Relaxed crystal structures

CuPO4 (C2/c), relaxed in r2SCAN+rVV10:
{"group": "C2/c", "cell": {"a": 7.442, "b": 5.563, "c": 7.021, "beta": 98}, "sites": [["Cu", "4c", 0.25, 0.25, 0], ["P", "4e", 0, 0.4157, 0.25], ["O", "8f", 0.0246, 0.2602, 0.0731], ["O", "8f", 0.8219, 0.5603, 0.2085]]}

CuAsO4 (C2/c), relaxed in r2SCAN+rVV10:
{"group": "C2/c", "cell": {"a": 7.696, "b": 5.745, "c": 7.106, "beta": 96.76}, "sites": [["Cu", "4c", 0.25, 0.25, 0], ["As", "4e", 0, 0.4311, 0.25], ["O", "8f", 0.0256, 0.2637, 0.0572], ["O", "8f", 0.8057, 0.574, 0.2108]]}

CuHgIO6 (C2/m), relaxed in r2SCAN+rVV10:
{"group": "C2/m", "cell": {"a": 9.25, "b": 5.561, "c": 6.733, "beta": 130.92}, "sites": [["I", "2a", 0, 0, 0], ["Cu", "2b", 0, 0.5, 0], ["Hg", "2c", 0, 0, 0.5], ["O", "4i", 0.1437, 0, 0.8928], ["O", "8j", 0.1504, 0.258, 0.235]]}

CuAuO3 (Cc), relaxed in r2SCAN+rVV10:
{"group": "Cc", "cell": {"a": 3.631, "b": 12.409, "c": 5.335, "beta": 110.09}, "sites": [["Cu", "4a", 0.133, 0.9246, 0.266], ["Au", "4a", 0.8499, 0.8326, 0.7345], ["O", "4a", 0.3259, 0.7979, 0.4528], ["O", "4a", 0.903, 0.9617, 0.5288], ["O", "4a", 0.3269, 0.8793, 0.0167]]}

Cu2MgO4 (P-1), relaxed in r2SCAN+rVV10:
{"group": "P-1", "cell": {"a": 3.193, "b": 5.357, "c": 5.711, "alpha": 89.98, "beta": 118.46, "gamma": 64.95}, "sites": [["Mg", "1b", 0, 0, 0.5], ["Cu", "2i", -0.0387, 0.261, -0.0092], ["O", "2i", 0.3474, 0.9249, 0.2512], ["O", "2i", 0.3775, 0.3923, 0.237]]}

CuTcO4 (I-4), relaxed in r2SCAN+rVV10:
{"group": "I-4", "cell": {"a": 4.462, "c": 9.05}, "sites": [["Cu", "2a", 0, 0, 0], ["Tc", "2c", 0, 0.5, 0.25], ["O", "8g", 0.2067, 0.2628, 0.1369]]}

CuReO4 (I-4), relaxed in r2SCAN+rVV10:
{"group": "I-4", "cell": {"a": 4.453, "c": 9.146}, "sites": [["Cu", "2a", 0, 0, 0], ["Re", "2c", 0, 0.5, 0.25], ["O", "8g", 0.2118, 0.2635, 0.1379]]}

CuTcO4 (Cmcm), relaxed in r2SCAN+rVV10:
{"group": "Cmcm", "cell": {"a": 5.795, "b": 8.237, "c": 6.332}, "sites": [["Cu", "4a", 0, 0, 0], ["Tc", "4c", 0, 0.3593, 0.25], ["O", "8f", 0, 0.2357, 0.0282], ["O", "8g", 0.2497, 0.4788, 0.25]]}

CuReO4 (Cmcm), relaxed in r2SCAN+rVV10:
{"group": "Cmcm", "cell": {"a": 5.875, "b": 8.317, "c": 6.415}, "sites": [["Cu", "4a", 0, 0, 0], ["Re", "4c", 0, 0.3579, 0.25], ["O", "8f", 0, 0.2353, 0.0295], ["O", "8g", 0.2457, 0.4778, 0.25]]}

CuReO4 (P2/c), relaxed in r2SCAN+rVV10:
{"group": "P2/c", "cell": {"a": 4.634, "b": 5.719, "c": 4.839, "beta": 91.51}, "sites": [["Cu", "2f", 0.5, 0.6764, 0.25], ["Re", "2e", 0, 0.1801, 0.25], ["O", "4g", 0.2186, 0.8949, 0.4425], ["O", "4g", 0.2547, 0.3717, 0.4039]]}

CuTcO4 (P-43m), relaxed in r2SCAN:
{"group": "P-43m", "cell": {"a": 4.254}, "sites": [["Cu", "1a", 0, 0, 0], ["Tc", "1b", 0.5, 0.5, 0.5], ["O", "4e", 0.265, 0.265, 0.265]]}

CuTcO4 (Fd-3m), relaxed in r2SCAN:
{"group": "Fd-3m", "origin": 1, "cell": {"a": 8.526}, "sites": [["Cu", "8a", 0, 0, 0], ["Tc", "8b", 0.5, 0.5, 0.5], ["O", "32e", 0.8674, 0.8674, 0.8674]]}

CuTcO4 (P-43m), relaxed in r2SCAN+rVV10:
{"group": "P-43m", "cell": {"a": 4.235}, "sites": [["Cu", "1a", 0, 0, 0], ["Tc", "1b", 0.5, 0.5, 0.5], ["O", "4e", 0.2641, 0.2641, 0.2641]]}
